Relaxed structures: Fm-3m Pt(100) on P63/mmc Tm(10-10)

10 cells of Pt(100) on 4 of Tm(10-10), with [011] along [0001]; the film is strained by +2.0% and −1.3% in the plane and −0.5% along its normal. The learned potential PET-MAD placed the film on the substrate, for up to three pairs of terminations. DFT then relaxed up to 6 Å on each side of the interface, with the rest of the substrate held and the rest of the film rigid, and the same atoms of each slab alone.

The interface (Pt60Tm32), relaxed in r2SCAN+rVV10:
92
Lattice="0 5.4914 0 -14.1915 0 0 0 0 35.84" pbc="T T F"
Tm -12.429 4.117 6.86
Tm -8.881 4.117 6.86
Tm -5.333 4.117 6.86
Tm -1.786 4.117 6.86
Tm -10.656 1.368 8.015
Tm -7.108 1.368 8.015
Tm -3.56 1.368 8.015
Tm -0.012 1.368 8.015
Tm -10.65 4.117 9.991
Tm -7.102 4.117 9.991
Tm -3.554 4.117 9.991
Tm -0.006 4.117 9.991
Tm -12.423 1.37 11.098
Tm -8.875 1.37 11.098
Tm -5.327 1.37 11.098
Tm -1.779 1.37 11.098
Tm -12.414 4.118 13.189
Tm -8.868 4.117 13.243
Tm -5.331 4.117 13.246
Tm -1.784 4.118 13.191
Tm -10.685 1.373 14
Tm -3.511 1.373 14.001
Tm -0.002 1.373 13.973
Tm -7.101 1.372 14.104
Tm -0.001 4.122 16.249
Tm -10.653 4.122 16.394
Tm -3.541 4.122 16.407
Tm -7.094 4.122 16.834
Tm -9.154 1.377 16.924
Tm -5.041 1.377 16.915
Tm -12.552 1.377 16.97
Tm -1.635 1.377 16.968
Pt -14.185 2.784 18.739
Pt -14.185 5.461 18.739
Pt -11.225 2.783 18.793
Pt -2.946 2.783 18.797
Pt -11.225 5.462 18.793
Pt -2.946 5.463 18.797
Pt -8.455 2.797 18.96
Pt -5.713 2.797 18.957
Pt -8.455 5.449 18.96
Pt -5.713 5.449 18.957
Pt -12.776 1.377 20.815
Pt -1.394 1.377 20.819
Pt -12.757 4.123 20.827
Pt -1.414 4.123 20.829
Pt -9.966 1.377 20.925
Pt -4.206 1.377 20.926
Pt -7.085 1.377 20.962
Pt -9.937 4.123 20.954
Pt -4.235 4.123 20.956
Pt -7.084 4.123 21.05
Pt -14.181 0.004 22.824
Pt -14.181 2.751 22.824
Pt -11.386 0.006 22.857
Pt -8.531 0.015 22.901
Pt -5.64 0.015 22.902
Pt -2.785 0.006 22.858
Pt -11.386 2.749 22.857
Pt -8.531 2.74 22.901
Pt -5.64 2.74 22.902
Pt -2.785 2.748 22.858
Pt -12.762 1.377 24.805
Pt -9.924 1.377 24.805
Pt -7.085 1.377 24.805
Pt -4.247 1.377 24.805
Pt -1.409 1.377 24.805
Pt -12.762 4.123 24.805
Pt -9.924 4.123 24.805
Pt -7.085 4.123 24.805
Pt -4.247 4.123 24.805
Pt -1.409 4.123 24.805
Pt -14.18 0.004 26.754
Pt -11.341 0.004 26.754
Pt -8.503 0.004 26.754
Pt -5.665 0.004 26.754
Pt -2.826 0.004 26.754
Pt -14.18 2.749 26.754
Pt -11.341 2.749 26.754
Pt -8.503 2.749 26.754
Pt -5.665 2.749 26.754
Pt -2.826 2.749 26.754
Pt -12.76 1.379 28.656
Pt -9.921 1.379 28.656
Pt -7.083 1.379 28.656
Pt -4.245 1.379 28.656
Pt -1.407 1.379 28.656
Pt -12.76 4.125 28.656
Pt -9.921 4.125 28.656
Pt -7.083 4.125 28.656
Pt -4.245 4.125 28.656
Pt -1.407 4.125 28.656

The strained slab of Fm-3m Pt(100) alone (Pt60), relaxed in r2SCAN+rVV10:
60
Lattice="0 5.4914 0 -14.1915 0 0 0 0 23.04" pbc="T T F"
Pt -14.175 0.007 6.712
Pt -11.336 0.007 6.712
Pt -8.498 0.007 6.712
Pt -5.661 0.007 6.712
Pt -2.822 0.007 6.712
Pt -14.175 2.753 6.712
Pt -11.336 2.753 6.712
Pt -8.498 2.753 6.712
Pt -5.661 2.753 6.712
Pt -2.822 2.753 6.712
Pt -12.756 1.38 8.611
Pt -9.918 1.38 8.611
Pt -7.08 1.38 8.611
Pt -4.242 1.38 8.611
Pt -1.403 1.38 8.611
Pt -12.756 4.126 8.611
Pt -9.918 4.126 8.611
Pt -7.08 4.126 8.611
Pt -4.242 4.126 8.611
Pt -1.403 4.126 8.611
Pt -14.176 0.006 10.545
Pt -11.338 0.006 10.545
Pt -8.499 0.006 10.546
Pt -5.661 0.006 10.546
Pt -2.823 0.006 10.545
Pt -14.176 2.752 10.545
Pt -11.338 2.752 10.545
Pt -8.499 2.752 10.546
Pt -5.661 2.752 10.546
Pt -2.823 2.752 10.545
Pt -12.757 1.379 12.492
Pt -9.918 1.379 12.492
Pt -7.08 1.379 12.492
Pt -4.242 1.379 12.492
Pt -1.403 1.379 12.492
Pt -12.757 4.125 12.492
Pt -9.918 4.125 12.492
Pt -7.08 4.125 12.492
Pt -4.242 4.125 12.492
Pt -1.403 4.125 12.492
Pt -14.175 0.005 14.441
Pt -11.336 0.005 14.441
Pt -8.498 0.005 14.441
Pt -5.66 0.005 14.441
Pt -2.821 0.005 14.441
Pt -14.175 2.751 14.441
Pt -11.336 2.751 14.441
Pt -8.498 2.751 14.441
Pt -5.66 2.751 14.441
Pt -2.821 2.751 14.441
Pt -12.755 1.38 16.343
Pt -9.916 1.38 16.343
Pt -7.078 1.38 16.343
Pt -4.24 1.38 16.343
Pt -1.401 1.38 16.343
Pt -12.755 4.126 16.343
Pt -9.916 4.126 16.343
Pt -7.078 4.126 16.343
Pt -4.24 4.126 16.343
Pt -1.401 4.126 16.343
